Relaxed point defects in Cu2GeO3 (Cc)

Each is one defect in a periodic cell, named by the atoms that it adds and removes. Nearby atoms may have rearranged, and its site needn't be the most stable one. Unless it was free, the lattice is the bulk crystal's, which may come from another functional.

One interstitial Cu atom (Cu25Ge12O36, charge -1), loosely relaxed in r2SCAN:
73
Lattice="-6.5799 -5.3243 -5.1152 -6.5799 5.3243 -5.1152 3.2938 0 -10.2103" pbc="T T T"
Ge -8.145 0.843 -17.921
O -7.948 0.387 -16.181
O -5.225 -0.869 -15.92
O -5.335 3.064 -15.728
Ge -3.565 -1.051 -15.352
Ge -8.809 -1.008 -15.381
Cu -3.802 -3.947 -15.176
Cu -6.545 1.454 -15.224
Cu -5.873 -2.176 -14.7
Cu -3.172 3.392 -14.71
O -3.42 -0.508 -13.618
O -8.65 -0.449 -13.642
O -5.901 1.042 -13.361
O -3.271 -4.542 -13.269
O -3.214 2.374 -13.116
O -6.104 -2.996 -13.01
O -0.648 -2.993 -12.982
O -0.533 0.199 -13.009
Ge -9.55 0.937 -12.863
Ge -4.217 0.938 -12.877
Cu -1.151 2.228 -12.663
Cu -7.334 -1.462 -12.59
Cu -1.794 -1.351 -12.584
Cu -4.565 4.103 -12.595
Cu -3.89 -3.237 -12.072
Cu -6.524 2.261 -12.077
O -4.097 0.52 -11.105
O 1.275 0.642 -11.067
O -9.573 0.697 -11.058
O -6.702 -0.963 -10.726
O -3.935 4.308 -10.726
O -1.391 -0.718 -10.643
O -1.306 2.862 -10.645
O -4.077 -2.342 -10.454
Ge 0.36 -0.744 -10.388
Ge -10.729 -0.56 -10.438
O -6.848 3.012 -10.392
Ge -4.99 -0.844 -10.326
Cu -2.444 1.304 -10.128
Cu -5.357 -4.025 -10.036
Cu -8.101 1.53 -9.899
Cu -1.934 -2.058 -9.479
Cu -4.659 3.101 -9.478
Cu -7.168 -2.132 -9.298
O 0.559 -0.456 -8.574
O -10.485 -0.403 -8.634
O -4.905 -0.444 -8.546
O -4.648 -4.411 -8.245
O -7.679 0.601 -8.163
O -2.103 0.698 -8.174
O -5.197 2.298 -7.873
O -2.046 -2.901 -7.845
Ge -5.982 0.739 -7.678
Ge -0.404 0.813 -7.714
O -7.381 -2.931 -7.623
Cu -8.969 -1.436 -7.635
Cu -3.451 -1.334 -7.499
Cu -6.418 3.802 -7.429
Cu -2.92 2.131 -7.298
Cu -8.376 2.066 -7.117
Cu -5.412 -3.163 -7.003
O -0.23 0.444 -5.95
O -3.364 3.343 -5.979
O -5.833 0.265 -5.947
O -5.879 4.785 -5.678
O -2.862 -0.896 -5.634
O -5.753 -2.431 -5.247
Ge -1.191 -0.819 -5.046
Cu -4.356 0.481 -4.631
Cu -3.625 -2.209 -4.473
Cu -2.896 2.365 -4.458
O -1.06 -0.328 -3.334
Ge -2.166 1.089 -2.679

One interstitial Cu atom (Cu25Ge12O36, atomic moments summing to 1 μB), loosely relaxed in r2SCAN:
73
Lattice="-6.5799 -5.3243 -5.1152 -6.5799 5.3243 -5.1152 3.2938 0 -10.2103" pbc="T T T"
Ge -8.146 0.844 -17.935
O -7.946 0.385 -16.198
O -5.225 -0.893 -15.933
O -5.319 3.03 -15.699
Ge -8.819 -0.989 -15.384
Ge -3.566 -1.043 -15.36
Cu -3.796 -3.977 -15.185
Cu -6.553 1.419 -15.227
Cu -5.877 -2.171 -14.689
Cu -3.153 3.408 -14.662
O -3.401 -0.495 -13.63
O -8.663 -0.43 -13.648
O -5.893 1.04 -13.36
O -3.271 -4.54 -13.273
O -0.574 0.247 -13.056
O -3.197 2.378 -13.092
O -6.116 -2.993 -13.009
O -0.658 -2.986 -12.982
Ge -4.21 0.948 -12.879
Ge -9.57 0.957 -12.886
Cu -7.353 -1.445 -12.589
Cu -1.766 -1.304 -12.557
Cu -1.141 2.163 -12.558
Cu -4.579 4.104 -12.556
Cu -3.9 -3.247 -12.071
Cu -6.535 2.238 -12.066
O -4.062 0.516 -11.11
O 1.289 0.595 -11.089
O -9.613 0.735 -11.078
O -6.694 -0.965 -10.727
O -1.357 -0.712 -10.668
O -3.945 4.321 -10.704
O -1.305 2.884 -10.649
O -4.082 -2.345 -10.463
Ge -10.71 -0.562 -10.452
Ge 0.388 -0.779 -10.355
O -6.851 2.993 -10.386
Ge -4.98 -0.836 -10.337
Cu -5.386 -3.997 -10.054
Cu -2.409 1.302 -10.095
Cu -8.123 1.5 -9.907
Cu -1.947 -2.06 -9.518
Cu -4.669 3.137 -9.445
Cu -7.178 -2.122 -9.309
O 0.559 -0.457 -8.56
O -10.472 -0.396 -8.644
O -4.905 -0.444 -8.556
O -4.674 -4.367 -8.252
O -7.675 0.612 -8.168
O -2.118 0.679 -8.168
O -2.053 -2.888 -7.869
O -5.178 2.305 -7.845
Cu -8.966 -1.4 -7.657
Ge -5.973 0.746 -7.697
Ge -0.415 0.817 -7.713
O -7.404 -2.92 -7.638
Cu -3.421 -1.31 -7.536
Cu -6.428 3.803 -7.43
Cu -2.927 2.128 -7.294
Cu -8.373 2.055 -7.098
Cu -5.455 -3.176 -6.986
O -5.837 0.258 -5.967
O -0.247 0.439 -5.951
O -3.283 3.359 -5.951
O -5.862 4.752 -5.669
O -2.868 -0.913 -5.642
O -5.769 -2.436 -5.246
Ge -1.194 -0.84 -5.064
Cu -4.375 0.466 -4.665
Cu -3.62 -2.201 -4.455
Cu -2.895 2.339 -4.437
O -1.068 -0.344 -3.344
Ge -2.14 1.06 -2.684
